Relaxed crystal structures

Mn2FeCuN (P4/mmm), relaxed in r2SCAN:
{"group": "P4/mmm", "cell": {"a": 3.951, "c": 3.739}, "sites": [["Cu", "1a", 0, 0, 0], ["Fe", "1c", 0.5, 0.5, 0], ["Mn", "2e", 0, 0.5, 0.5], ["N", "1d", 0.5, 0.5, 0.5]]}

Mn4Pt2Cu2N (P4/mmm), relaxed in r2SCAN:
{"group": "P4/mmm", "cell": {"a": 3.926, "c": 7.522}, "sites": [["N", "1a", 0, 0, 0], ["Mn", "2f", 0, 0.5, 0], ["Mn", "2g", 0, 0, 0.2715], ["Pt", "2h", 0.5, 0.5, 0.2564], ["Cu", "2e", 0, 0.5, 0.5]]}

CuMn2WN4 (I-4), relaxed in r2SCAN:
{"group": "I-4", "cell": {"a": 4.592, "c": 9.078}, "sites": [["Mn", "2a", 0, 0, 0], ["Mn", "2c", 0, 0.5, 0.25], ["Cu", "2d", 0, 0.5, 0.75], ["W", "2b", 0, 0, 0.5], ["N", "8g", 0.2585, 0.2716, 0.1212]]}

Mn4Cu2Au2N (I4/mmm), relaxed in r2SCAN:
{"group": "I4/mmm", "cell": {"a": 3.969, "c": 15.534}, "sites": [["N", "2a", 0, 0, 0], ["Mn", "4c", 0, 0.5, 0], ["Mn", "4e", 0, 0, 0.1356], ["Au", "4e", 0, 0, 0.3672], ["Cu", "4d", 0, 0.5, 0.25]]}

Mn4Pd2Cu2N (I4/mmm), relaxed in r2SCAN:
{"group": "I4/mmm", "cell": {"a": 3.982, "c": 14.612}, "sites": [["N", "2a", 0, 0, 0], ["Mn", "4c", 0, 0.5, 0], ["Mn", "4e", 0, 0, 0.1391], ["Pd", "4e", 0, 0, 0.3688], ["Cu", "4d", 0, 0.5, 0.25]]}

Mn4Ni2Cu2N (I4/mmm), relaxed in r2SCAN:
{"group": "I4/mmm", "cell": {"a": 3.892, "c": 14.046}, "sites": [["N", "2a", 0, 0, 0], ["Mn", "4c", 0, 0.5, 0], ["Mn", "4e", 0, 0, 0.14], ["Ni", "4e", 0, 0, 0.3683], ["Cu", "4d", 0, 0.5, 0.25]]}

Mn4Cu2Ga2N (I4/mmm), relaxed in r2SCAN:
{"group": "I4/mmm", "cell": {"a": 3.982, "c": 14.626}, "sites": [["N", "2a", 0, 0, 0], ["Mn", "4c", 0, 0.5, 0], ["Mn", "4e", 0, 0, 0.1363], ["Ga", "4e", 0, 0, 0.3589], ["Cu", "4d", 0, 0.5, 0.25]]}

Mn4Rh2Cu2N (I4/mmm), relaxed in r2SCAN:
{"group": "I4/mmm", "cell": {"a": 3.91, "c": 14.649}, "sites": [["N", "2a", 0, 0, 0], ["Mn", "4c", 0, 0.5, 0], ["Mn", "4e", 0, 0, 0.138], ["Rh", "4e", 0, 0, 0.3709], ["Cu", "4d", 0, 0.5, 0.25]]}
